Relaxed surfaces of CsTaWO6 (P4122)

Miller indices refer to the conventional cell with roughly a = 7.3 Å, c = 10.4 Å. A slab's termination, or an adsorbate's site, needn't be the most stable one. Unless it was free, the lattice is the bulk crystal's, which may come from another functional.

A (112) slab (20 Cs, 120 O, 20 Ta and 20 W atoms), relaxed in r2SCAN with the first 40 atoms held:
180
Lattice="10.3858 0 0 0 14.6971 0 0 0 35.733" pbc="T T F"
W 3.892 0.938 16.027
W 9.085 4.608 16.031
Ta 3.905 8.277 16.037
Ta 9.098 11.966 16.022
O 2.646 2.277 16.485
O 0.02 3.302 16.455
O 0 5.97 16.508
O 2.524 6.939 16.492
O 2.546 9.667 16.527
O 0 13.336 16.49
O 2.669 14.26 16.52
O 10.366 10.548 16.558
O 8.462 4.627 17.81
Cs 5.193 11.988 17.84
O 0.651 0.939 17.866
O 4.517 0.939 17.866
Cs 7.751 0.939 17.866
Ta 1.288 2.768 17.874
Cs 5.193 4.586 17.893
O 1.923 4.669 17.852
W 1.301 6.448 17.869
O 0.676 8.287 17.866
O 4.542 8.287 17.866
Cs 7.827 8.287 17.866
W 1.301 10.126 17.864
O 1.923 11.905 17.881
O 8.462 11.947 17.923
Ta 1.288 13.806 17.859
O 2.669 2.315 19.213
O 0 3.238 19.243
O 10.366 6.026 19.175
O 2.546 6.907 19.206
O 2.524 9.635 19.241
O 0 10.605 19.225
O 2.646 14.298 19.248
O 0.02 13.272 19.278
W 3.892 0.939 19.706
Ta 9.098 4.608 19.711
Ta 3.905 8.297 19.696
W 9.085 11.966 19.701
O 8.576 12.445 7.493
O 4.935 0.949 7.683
Cs 8.15 0.668 8.313
O 7.882 10.133 8.749
O 0.252 10.535 8.918
W 8.996 11.462 8.853
Ta 3.734 0.943 8.972
O 10.235 2.911 9.042
O 2.589 2.464 9.062
O 2.719 14.043 9.126
O 0.125 13.23 9.226
O 1.675 4.734 10.118
O 1.002 8.073 10.051
W 1.046 2.709 10.253
O 0.814 0.879 10.467
O 4.735 0.972 10.544
O 2.01 11.79 10.531
O 8.398 12.193 10.452
W 1.342 13.571 10.457
O 8.33 4.712 10.617
O 4.497 8.199 10.592
Ta 1.172 9.999 10.591
Cs 7.637 8.009 10.72
Cs 5.22 12.023 10.708
Cs 5.001 4.5 10.818
Ta 1.34 6.384 10.891
O 0.05 3.351 11.745
O 10.193 10.358 11.72
O 2.613 2.367 11.793
O 2.516 9.46 11.842
O 2.685 14.224 11.808
O 0.17 13.208 11.881
O 10.316 6.074 12.009
O 2.726 6.686 12.031
W 8.928 4.554 12.24
Ta 3.777 1.034 12.328
W 4.062 8.296 12.292
Ta 9.003 12.026 12.399
O 7.875 3.17 12.837
O 5.241 6.947 12.828
O 5.179 9.681 12.79
O 7.698 10.637 12.784
O 5.208 2.289 12.884
O 7.82 5.912 12.886
O 7.812 13.378 12.878
O 5.223 14.234 12.918
Cs 10.293 1.015 14.019
O 7.092 8.339 14.125
Ta 6.486 2.726 14.221
O 5.852 4.582 14.218
O 9.665 4.599 14.242
O 3.315 8.297 14.175
W 6.532 10.104 14.244
O 9.749 11.862 14.155
Cs 2.614 11.955 14.206
O 5.902 11.951 14.172
W 6.423 13.819 14.208
O 3.277 0.918 14.25
O 7.153 0.858 14.309
Ta 6.485 6.388 14.296
Cs 2.479 4.57 14.383
Cs 0.071 8.263 14.419
O 5.212 9.723 15.506
O 7.785 10.513 15.523
O 5.216 2.222 15.632
O 7.8 3.28 15.623
O 7.846 6.034 15.62
O 5.216 6.894 15.639
O 7.731 13.245 15.559
O 5.198 14.242 15.588
O 5.198 2.332 20.145
O 5.216 9.68 20.094
O 7.846 10.54 20.113
O 7.8 13.294 20.11
O 5.216 14.352 20.101
O 7.731 3.329 20.174
O 7.785 6.061 20.21
O 5.212 6.851 20.227
Cs 0.071 8.311 21.314
O 7.153 1.019 21.424
Ta 6.485 10.186 21.437
Cs 2.479 12.005 21.35
O 3.277 0.959 21.483
W 6.423 2.756 21.525
Cs 2.614 4.619 21.527
W 6.532 6.471 21.489
O 5.852 11.993 21.515
O 9.665 11.976 21.491
Ta 6.486 13.849 21.512
O 5.902 4.623 21.561
O 9.749 4.712 21.578
O 7.092 8.235 21.608
O 3.315 8.278 21.558
Cs 10.293 0.863 21.714
O 5.223 2.341 22.815
O 7.82 10.662 22.847
O 5.208 14.285 22.849
O 7.812 3.196 22.855
O 7.698 5.937 22.949
O 5.179 6.894 22.943
O 5.241 9.627 22.905
O 7.875 13.405 22.896
Ta 9.003 4.548 23.334
Ta 3.777 0.843 23.405
W 4.062 8.279 23.441
W 8.928 12.021 23.493
O 2.726 9.889 23.702
O 10.316 10.5 23.724
O 2.685 2.35 23.925
O 0.17 3.367 23.852
O 2.516 7.115 23.891
O 2.613 14.207 23.94
O 10.193 6.216 24.013
O 0.05 13.224 23.988
Ta 1.34 10.19 24.842
Cs 5.001 12.074 24.914
Cs 5.22 4.551 25.025
Cs 7.637 8.566 25.013
Ta 1.172 6.576 25.142
O 4.497 8.375 25.141
O 8.33 11.862 25.116
O 4.735 0.905 25.189
O 2.01 4.784 25.202
O 0.814 0.998 25.266
W 1.342 3.003 25.276
O 8.398 4.382 25.281
W 1.046 13.865 25.48
O 1.675 11.84 25.615
O 1.002 8.501 25.681
O 0.125 3.344 26.507
O 2.719 2.531 26.607
O 10.235 13.663 26.691
O 2.589 14.11 26.671
Ta 3.734 0.935 26.761
O 0.252 6.039 26.815
W 8.996 5.113 26.88
O 7.882 6.441 26.984
Cs 8.15 1.209 27.42
O 4.935 0.928 28.05
O 8.576 4.129 28.24

A (310) slab (20 Cs, 120 O, 20 Ta and 20 W atoms), relaxed in r2SCAN with the first 66 atoms held:
180
Lattice="10.3991 0 0 0 23.2233 0 0 0 27.9236" pbc="T T F"
O 3.93 18.042 11.896
O 9.069 6.386 11.985
O 3.9 2.613 12.218
Ta 5.2 4.05 12.225
Ta 7.799 9.865 12.206
O 9.099 14.236 12.196
W 0 15.68 12.219
O 1.27 17.072 12.219
W 2.6 21.483 12.224
O 6.529 5.549 12.264
O 1.3 1.74 12.509
O 6.499 13.329 12.498
O 1.975 19.755 12.727
O 5.825 19.79 12.744
Cs 3.9 8.111 12.835
Cs 9.099 19.757 12.767
O 0.625 8.078 12.857
O 7.174 8.113 12.875
O 6.499 2.905 13.092
O 1.3 14.539 13.103
O 1.33 22.318 13.337
Ta 0 0.594 13.377
O 9.099 2.031 13.383
W 7.799 6.385 13.377
O 6.47 10.796 13.382
W 5.2 12.188 13.383
O 3.9 13.632 13.405
Ta 2.6 18.003 13.395
O 3.87 21.482 13.616
O 9.129 9.826 13.705
O 3.225 16.2 13.912
Cs 6.499 16.222 13.945
O 9.774 16.182 13.947
Cs 1.3 4.679 13.979
O 4.574 4.719 13.977
O 8.424 4.701 14.012
O 3.93 11.075 14.218
O 9.069 22.642 14.308
Ta 7.799 2.898 14.528
O 9.099 7.269 14.518
W 0 8.713 14.541
O 1.27 10.105 14.542
W 2.6 14.516 14.546
O 3.9 18.87 14.541
Ta 5.2 20.306 14.547
O 6.529 21.806 14.586
O 6.499 6.362 14.821
O 1.3 17.996 14.832
O 1.975 12.788 15.049
O 5.825 12.823 15.067
Cs 9.099 12.79 15.089
O 0.625 1.111 15.179
Cs 3.9 1.144 15.157
O 7.174 1.146 15.197
O 1.3 7.572 15.425
O 6.499 19.161 15.414
O 6.47 3.829 15.704
W 5.2 5.221 15.705
O 3.9 6.665 15.728
Ta 2.6 11.036 15.717
O 1.33 15.351 15.66
Ta 0 16.851 15.699
O 9.099 18.287 15.705
W 7.799 22.641 15.699
O 3.87 14.515 15.938
O 9.129 2.859 16.028
O 7.554 21.105 7.512
O 6.145 2.62 7.674
O 0.931 14.051 7.768
O 1.723 5.408 8.333
O 0.698 21.974 8.325
O 6.287 16.49 8.44
Cs 3.725 21.983 8.396
O 4.193 10.33 8.516
O 9.146 16.038 8.545
O 4.185 4.536 8.582
O 8.291 18.605 8.84
Cs 9.638 3.421 8.914
W 5.101 3.045 8.973
Ta 10.191 14.55 8.997
W 7.844 20.352 9.021
O 9.081 0.508 9.058
O 3.535 7.257 9.348
Ta 2.926 8.969 9.296
O 3.994 1.703 9.449
O 9.545 6.753 9.371
O 4.455 18.758 9.387
Cs 6.616 6.796 9.512
Ta 7.586 16.806 9.548
Cs 1.218 18.869 9.521
O 9.024 13.178 9.648
W 0.019 22.823 9.715
O 1.297 0.99 9.835
W 2.582 5.299 9.826
O 1.143 8.833 9.753
O 6.398 12.417 9.91
O 9.186 21.103 9.946
Ta 5.168 10.991 10.09
Cs 3.981 15.365 10.082
O 6.394 20.556 10.058
O 2.106 3.619 10.346
O 6.116 3.419 10.424
O 0.814 14.939 10.538
O 7.216 15.04 10.512
O 6.364 9.755 10.73
Ta 10.249 7.489 10.807
O 3.534 9.733 10.823
O 1.428 21.562 10.802
O 1.487 6.265 10.941
O 6.589 17.898 10.88
W 5.097 19.126 10.985
Ta 2.566 1.691 11.135
O 4.111 5.212 11.131
O 9.049 9.014 11.061
W 7.763 13.381 11.093
O 3.946 20.652 11.105
O 9.229 16.671 11.242
O 3.291 0.025 11.608
O 4.466 11.882 11.585
O 9.852 23.134 11.625
O 8.346 11.653 11.682
Cs 6.72 0.036 11.84
Cs 1.123 11.634 11.869
Cs 6.322 9.267 16.055
Cs 1.521 20.864 16.084
O 3.146 9.248 16.241
O 9.666 9.019 16.338
O 8.49 20.876 16.315
O 4.653 20.99 16.298
O 4.029 4.23 16.682
O 9.145 0.248 16.818
W 2.564 7.52 16.831
O 9.31 15.689 16.792
Ta 7.765 19.21 16.789
W 10.296 1.775 16.939
O 3.849 11.886 16.863
O 1.389 3.003 17.044
O 6.686 14.636 16.982
O 8.733 11.168 17.1
Ta 5.049 13.412 17.116
O 6.628 22.562 17.121
O 1.164 11.146 17.194
O 2.016 5.861 17.412
O 6.014 5.962 17.385
O 0.917 17.482 17.499
O 7.306 17.282 17.577
Cs 9.181 5.536 17.842
Ta 10.367 9.91 17.834
O 1.194 0.345 17.866
O 1.199 8.484 18.014
O 3.987 23.021 17.978
W 7.782 15.602 18.097
O 6.497 19.911 18.088
O 6.342 12.068 18.171
W 5.219 21.301 18.209
O 3.824 7.723 18.275
Cs 6.418 2.032 18.403
Ta 2.386 4.095 18.375
Cs 1.416 14.105 18.412
O 9.655 2.143 18.537
O 9.194 19.198 18.475
Ta 8.125 11.932 18.628
O 8.735 13.643 18.575
O 4.345 14.148 18.552
W 2.645 0.549 18.902
Ta 4.991 6.351 18.927
O 3.882 20.393 18.865
Cs 4.438 17.48 19.01
W 10.301 17.856 18.951
O 3.092 2.296 19.083
O 9.384 16.365 19.342
O 3.947 4.863 19.379
O 9.393 10.571 19.408
O 1.087 4.411 19.484
Cs 8.925 22.141 19.528
O 6.922 15.493 19.59
O 5.897 22.15 19.599
O 6.131 6.85 20.155
O 0.946 18.281 20.25
O 2.354 23.019 20.412

A (101) slab (8 Cs, 48 O, 8 Ta and 8 W atoms), relaxed in r2SCAN with the first 25 atoms held:
72
Lattice="7.3438 0 0 0 12.7308 0 0 0 28.363" pbc="T T F"
O 1.873 0.527 12.008
Ta 0 1.084 12.303
W 3.672 1.078 12.312
Ta 1.821 4.258 12.315
Ta 0 7.432 12.327
W 3.672 7.438 12.319
W 5.512 10.624 12.315
O 1.873 7.989 12.622
O 5.47 1.548 12.729
O 0.46 5.585 12.689
O 3.231 5.639 12.665
O 6.833 11.915 12.688
O 4.15 11.961 12.675
O 4.113 7.714 14.13
O 5.442 10.097 14.145
O 0.511 1.357 14.222
O 3.194 1.354 14.174
O 1.901 3.688 14.206
O 6.883 7.709 14.189
Cs 1.863 10.642 14.543
Cs 5.481 4.245 14.587
W 1.832 2.14 15.315
Ta 5.523 8.505 15.315
Cs 5.481 0.035 16.043
Cs 1.863 6.369 16.087
O 5.466 0.057 7.811
O 2.48 6.785 7.986
O 0.285 5.307 8.65
Cs 1.603 2.377 8.722
Cs 5.264 8.167 8.835
W 1.605 6.24 9.396
Ta 5.473 0.011 9.572
O 7.008 0.817 10.3
O 3.982 0.891 10.339
O 0.523 7.459 10.275
O 5.448 11.014 10.27
O 2.183 4.717 10.37
Cs 5.369 4.355 10.472
O 3.161 7.149 10.511
Cs 1.832 10.442 10.522
O 0.472 2.918 11.83
O 5.501 6.986 11.82
O 4.169 9.323 11.896
O 6.833 9.366 11.904
O 3.237 2.849 11.965
O 7.05 9.517 16.228
O 1.698 0.488 16.318
O 0.347 2.923 16.259
O 5.579 6.948 16.346
O 4.219 9.419 16.313
O 3.079 2.796 16.394
O 1.946 9.133 17.873
O 3.26 11.509 17.907
O 6.82 5.057 17.985
Ta 0.005 3.208 18.1
O 4.146 5.044 18.079
Ta 0.053 9.55 18.053
Ta 1.878 0.09 18.174
O 5.451 2.77 18.203
W 5.502 6.416 18.53
O 4.221 7.796 18.535
W 3.73 9.663 18.457
O 5.583 10.105 18.522
O 0.652 11.385 18.517
O 0.468 1.407 18.611
O 1.796 3.738 18.619
O 6.916 7.784 18.559
O 3.138 1.424 18.759
W 3.669 3.305 18.768
O 3.344 9.9 20.095
O 5.572 6.071 20.186
O 3.927 3.529 20.412

A (100) slab (8 Cs, 48 O, 8 Ta and 8 W atoms), relaxed in r2SCAN with the first 30 atoms held:
72
Lattice="7.3438 0 0 0 10.3991 0 0 0 31.1186" pbc="T T F"
O 0.511 1.27 12.814
O 6.833 3.93 12.814
O 3.194 1.3 12.851
O 4.15 3.9 12.851
O 5.47 1.975 14.144
O 1.873 3.225 14.144
Ta 0 2.6 14.224
W 3.672 2.6 14.213
O 5.442 5.825 14.172
Cs 1.863 6.499 14.182
Cs 5.481 9.099 14.182
O 1.901 9.774 14.172
O 3.231 1.33 15.534
O 4.113 3.87 15.534
O 0.46 1.3 15.585
O 6.883 3.9 15.585
Ta 1.821 0 16.045
Ta 5.523 5.2 16.045
O 6.883 6.499 16.506
O 0.46 9.099 16.506
O 4.113 6.529 16.557
O 3.231 9.069 16.557
O 1.901 0.625 17.919
Cs 5.481 1.3 17.908
Cs 1.863 3.9 17.908
O 5.442 4.574 17.919
O 1.873 7.174 17.947
Ta 0 7.799 17.866
W 3.672 7.799 17.877
O 5.47 8.424 17.947
O 1.936 1.016 7.68
O 5.437 4.193 7.678
Ta 5.478 5.367 8.961
Ta 1.869 10.238 8.959
O 7.05 6.435 9.086
O 3.95 6.489 9.13
O 3.375 9.087 9.128
O 0.278 9.193 9.082
Ta 7.309 7.825 10.442
Cs 5.449 1.192 10.524
Cs 1.877 4.006 10.52
O 1.921 0.801 10.57
O 5.435 4.399 10.571
O 1.852 7.233 10.584
W 3.638 7.784 10.554
O 5.46 8.366 10.583
O 6.782 6.448 11.838
O 4.125 6.466 11.818
O 3.203 9.12 11.822
O 0.547 9.158 11.833
W 1.823 0.029 12.466
W 5.525 5.172 12.459
O 4.15 6.507 19.211
O 3.224 9.054 19.238
O 6.852 6.508 19.284
O 0.458 9.094 19.271
W 5.532 5.332 19.861
O 4.154 3.912 20.145
O 6.849 3.979 20.151
W 1.827 9.884 20.247
O 3.195 0.728 20.828
O 1.886 2.947 20.802
O 0.567 0.683 20.96
O 5.482 1.876 21.141
Ta 0.012 2.539 21.334
W 3.686 2.51 21.256
Cs 5.494 9.023 21.404
O 5.392 5.91 21.503
O 1.902 8.769 21.564
Cs 1.909 5.708 22.311
O 3.631 2.978 22.901
O 0.095 3.107 22.98

A (101) slab (8 Cs, 48 O, 8 Ta and 8 W atoms), relaxed in r2SCAN with the first 25 atoms held:
72
Lattice="7.3438 0 0 0 12.7308 0 0 0 28.4388" pbc="T T F"
O 1.873 0.527 12.052
Ta 0 1.084 12.347
W 3.672 1.078 12.356
Ta 1.821 4.258 12.359
Ta 0 7.432 12.371
W 3.672 7.438 12.363
W 5.512 10.624 12.359
O 0.46 5.585 12.733
O 3.231 5.639 12.709
O 1.873 7.989 12.666
O 6.833 11.915 12.732
O 4.15 11.961 12.718
O 5.47 1.548 12.773
O 3.194 1.354 14.218
O 4.113 7.714 14.174
O 6.883 7.709 14.233
O 5.442 10.097 14.189
O 0.511 1.357 14.266
O 1.901 3.688 14.25
Cs 5.481 4.245 14.631
Cs 1.863 10.642 14.587
W 1.832 2.14 15.359
Ta 5.523 8.505 15.359
Cs 5.481 0.035 16.086
Cs 1.863 6.369 16.13
O 4.846 0.342 8.017
O 2.517 6.752 8.089
Cs 2.099 1.325 8.512
O 0.119 5.558 8.617
O 7.312 11.748 8.61
Cs 5.338 8.082 8.733
W 1.523 6.231 9.421
Ta 5.869 12.515 9.377
Cs 5.415 3.924 10.261
O 2.075 4.745 10.377
O 0.54 7.48 10.415
Cs 1.938 10.445 10.371
O 6.879 1.056 10.451
O 5.324 10.979 10.507
O 4.15 0.786 10.631
O 3.204 7.23 10.602
O 3.218 2.899 12.05
O 0.45 2.966 12.024
O 5.511 6.964 11.971
O 4.167 9.294 12.112
O 6.862 9.347 12.093
O 0.254 3.105 16.378
O 1.672 0.711 16.511
O 2.987 3.044 16.522
O 3.966 9.303 16.519
O 5.473 6.872 16.564
O 6.878 9.273 16.585
O 5.293 2.963 18.033
Ta 7.233 3.228 18.16
O 4.008 5.273 18.247
O 3.003 11.326 18.171
W 5.338 6.482 18.323
W 3.612 9.62 18.253
O 0.251 11.385 18.276
Ta 7.213 9.564 18.386
O 6.61 5.193 18.546
O 1.743 9.112 18.538
W 3.486 3.209 18.663
O 1.659 3.833 18.676
Ta 1.603 0.086 18.775
O 3.069 1.439 18.772
O 0.225 1.51 18.801
O 4.005 7.821 18.823
O 5.273 10.102 18.855
O 6.578 7.802 19.008
O 3.864 3.551 20.29
O 1.685 12.361 20.437

A (101) slab (8 Cs, 48 O, 8 Ta and 8 W atoms), relaxed in r2SCAN with the first 30 atoms held:
72
Lattice="7.3438 0 0 0 12.7308 0 0 0 28.7462" pbc="T T F"
O 5.442 1.602 12.247
O 4.113 11.95 12.232
O 0.511 5.593 12.324
O 3.194 5.59 12.277
O 1.901 7.924 12.308
O 6.883 11.945 12.291
Cs 1.863 2.147 12.645
Cs 5.481 8.482 12.689
Ta 5.523 0.011 13.417
W 1.832 6.376 13.417
Cs 5.481 4.271 14.145
Cs 1.863 10.605 14.189
O 6.883 0.807 14.543
O 1.901 4.828 14.525
O 0.511 7.159 14.51
O 4.113 0.802 14.602
O 3.194 7.162 14.557
O 5.442 11.15 14.587
O 0.46 2.931 16.043
O 5.47 6.968 16.002
O 6.833 9.332 16.044
O 1.873 0.527 16.109
O 3.231 2.877 16.067
O 4.15 9.286 16.057
Ta 0 1.084 16.404
W 3.672 1.078 16.413
Ta 1.821 4.258 16.416
Ta 0 7.432 16.428
W 3.672 7.438 16.42
W 5.512 10.624 16.416
Cs 2.167 2.379 8.301
O 3.937 5.003 8.545
O 5.308 2.406 8.577
O 0.492 7.151 9.913
O 5.435 11.189 9.92
O 4.053 0.699 10.012
O 6.864 0.765 9.991
O 1.797 4.771 10.038
O 3.174 7.161 9.987
W 3.703 5.309 10.225
W 5.509 2.209 10.29
O 1.853 12.119 10.333
O 0.49 9.841 10.385
O 3.152 9.883 10.379
O 6.855 3.489 10.537
Ta 1.84 8.414 10.529
W 3.727 11.715 10.521
Ta 7.268 11.713 10.521
Ta 0.07 5.385 10.567
O 5.502 5.794 10.634
O 4.149 3.47 10.747
O 0.411 5.619 16.65
O 1.883 8.012 16.626
O 5.479 1.535 16.698
O 3.273 5.671 16.659
O 6.851 11.846 16.69
O 4.155 11.868 16.682
O 3.283 1.225 18.169
O 0.463 1.314 18.218
O 1.847 3.707 18.173
O 4.009 7.658 18.297
O 7.013 7.681 18.353
O 5.474 10.23 18.354
Cs 5.53 4.131 18.724
Cs 1.836 11.11 18.663
Ta 5.503 8.515 19.123
W 1.761 2.167 19.673
O 1.832 0.558 20.441
O 3.236 2.892 20.358
O 0.392 2.916 20.481
Cs 5.41 0.809 20.597
O 5.488 8.593 20.859
